Relaxed structures: F-43m AlAs(110) on Pm-3m Ca3BiN(110)

3 cells of AlAs(110) on 2 of Ca3BiN(110), with [1-1-2] along [1-10]; the film is strained by −0.6% and −0.6% in the plane and +0.5% along its normal. The learned potential PET-MAD placed the film on the substrate, for up to three pairs of terminations. DFT then relaxed up to 6 Å on each side of the interface, with the rest of the substrate held and the rest of the film rigid, and the same atoms of each slab alone.

The interface (27 Al, 27 As, 14 Bi, 42 Ca and 14 N atoms), relaxed in r2SCAN+rVV10:
124
Lattice="0 6.897 0 -9.7538 0 0 0 0 56" pbc="T T F"
Ca -7.319 5.337 7.137
Ca -2.442 5.337 7.137
Ca -4.876 3.282 8.456
Ca 0.001 3.282 8.456
N -7.319 3.603 8.496
N -2.442 3.603 8.496
Bi -4.879 6.813 8.49
Bi -0.002 6.813 8.49
Ca -7.314 1.623 10.02
Ca -2.437 1.623 10.02
Ca -7.314 5.089 10.328
Ca -2.437 5.089 10.328
N -7.317 0.005 11.928
Ca -4.876 0.014 11.911
N -2.44 0.005 11.928
Ca 0.001 0.014 11.911
Bi -4.88 3.398 11.926
Bi -0.003 3.398 11.926
Ca -7.315 1.724 13.618
Ca -2.438 1.724 13.618
Ca -7.315 5.173 13.618
Ca -2.438 5.173 13.618
Bi -4.877 0 15.343
Bi 0 0 15.343
N -7.315 3.449 15.343
Ca -4.877 3.449 15.343
N -2.438 3.449 15.343
Ca 0 3.449 15.343
Ca -7.315 1.724 17.067
Ca -2.438 1.724 17.067
Ca -7.315 5.173 17.067
Ca -2.438 5.173 17.067
N -7.315 0 18.791
Ca -4.877 0 18.791
N -2.438 0 18.791
Ca 0 0 18.791
Bi -4.877 3.449 18.791
Bi 0 3.449 18.791
Ca -7.315 1.724 20.515
Ca -2.438 1.724 20.515
Ca -7.315 5.173 20.515
Ca -2.438 5.173 20.515
Bi -4.877 0 22.24
Bi 0 0 22.24
N -7.315 3.449 22.24
Ca -4.877 3.449 22.24
N -2.438 3.449 22.24
Ca 0 3.449 22.24
Ca -7.315 1.724 23.964
Ca -2.438 1.724 23.964
Ca -7.315 5.173 23.964
Ca -2.438 5.173 23.964
Ca -9.751 0.004 25.626
Bi -4.886 3.407 25.641
Ca -4.892 0.024 25.683
Bi -9.752 3.399 25.714
N -7.353 6.89 25.666
N -2.403 6.883 25.695
Ca -2.488 5.008 27.22
Ca -7.289 5.084 27.311
Ca -7.33 1.639 27.548
Ca -2.452 1.6 27.585
N -7.292 3.531 29.018
N -2.443 3.549 29.016
Bi -4.968 6.835 28.993
Ca -4.89 3.209 29.168
Ca -0.02 3.265 29.305
Bi -9.673 6.765 29.379
Ca -2.632 5.335 30.352
Ca -7.263 5.087 30.601
Al -9.566 0.344 32.233
As -8.605 2.626 32.358
As -5.129 4.571 32.523
As -2.242 0.287 32.555
Al -6.268 2.476 32.926
Al -2.986 5.1 33.467
As -8.586 5.929 34.34
Al -9.238 3.564 34.524
Al -6.147 5.721 34.511
As -5.311 1.122 34.67
Al -2.87 1.21 34.671
As -1.921 3.455 34.773
Al -9.286 0.05 36.523
As -1.996 0.063 36.646
Al -6.113 2.344 36.645
As -8.537 2.395 36.591
As -5.306 4.657 36.587
Al -2.848 4.672 36.686
As -5.272 1.212 38.629
Al -2.829 1.204 38.63
Al -9.331 3.503 38.63
As -2.02 3.511 38.629
As -8.523 5.81 38.629
Al -6.08 5.802 38.63
Al -9.331 0.055 40.643
As -2.02 0.062 40.643
As -8.523 2.361 40.643
Al -6.08 2.354 40.643
As -5.272 4.66 40.643
Al -2.829 4.653 40.643
As -5.272 1.212 42.656
Al -2.829 1.204 42.657
Al -9.331 3.503 42.657
As -2.02 3.511 42.656
As -8.523 5.81 42.656
Al -6.08 5.802 42.657
Al -9.34 0.07 44.645
Al -6.089 2.369 44.645
Al -2.838 4.668 44.645
As -2.037 0.086 44.688
As -8.54 2.385 44.688
As -5.288 4.684 44.688
As -5.268 1.208 46.654
As -2.016 3.507 46.654
As -8.519 5.806 46.654
Al -2.818 1.195 46.774
Al -9.321 3.494 46.774
Al -6.07 5.793 46.774
Al -9.586 0.409 48.222
Al -6.335 2.708 48.222
Al -3.084 5.007 48.222
As -2.126 0.207 48.91
As -8.629 2.506 48.91
As -5.377 4.805 48.91

The strained slab of F-43m AlAs(110) alone (27 Al and 27 As atoms), relaxed in r2SCAN+rVV10:
54
Lattice="0 6.897 0 -9.7538 0 0 0 0 30.24" pbc="T T F"
As -2.141 0.192 6.857
As -8.645 2.492 6.857
As -5.393 4.791 6.856
Al -9.601 0.398 7.548
Al -6.35 2.698 7.548
Al -3.099 4.995 7.549
Al -2.836 1.183 8.991
Al -9.339 3.482 8.992
Al -6.087 5.781 8.991
As -5.283 1.194 9.11
As -2.033 3.493 9.11
As -8.534 5.791 9.11
Al -9.354 0.056 11.117
As -2.05 0.071 11.074
As -8.552 2.369 11.074
Al -6.103 2.355 11.117
As -5.302 4.669 11.074
Al -2.852 4.655 11.117
As -5.285 1.2 13.103
Al -2.842 1.192 13.104
Al -9.344 3.491 13.104
As -2.033 3.499 13.103
As -8.536 5.798 13.103
Al -6.093 5.79 13.104
Al -9.344 0.043 15.117
As -2.033 0.05 15.117
As -8.536 2.349 15.117
Al -6.093 2.342 15.117
As -5.285 4.648 15.117
Al -2.842 4.641 15.117
As -5.285 1.2 17.13
Al -2.842 1.192 17.131
Al -9.344 3.491 17.131
As -2.033 3.499 17.13
As -8.536 5.798 17.13
Al -6.093 5.79 17.131
Al -9.353 0.057 19.12
Al -6.102 2.356 19.12
Al -2.851 4.655 19.12
As -2.05 0.074 19.162
As -8.552 2.373 19.162
As -5.301 4.672 19.162
As -5.28 1.196 21.128
As -2.029 3.495 21.128
As -8.532 5.794 21.128
Al -2.831 1.182 21.248
Al -9.334 3.481 21.248
Al -6.082 5.78 21.248
Al -9.599 0.397 22.696
Al -6.348 2.696 22.696
Al -3.097 4.995 22.696
As -2.139 0.195 23.384
As -8.642 2.494 23.384
As -5.39 4.793 23.384
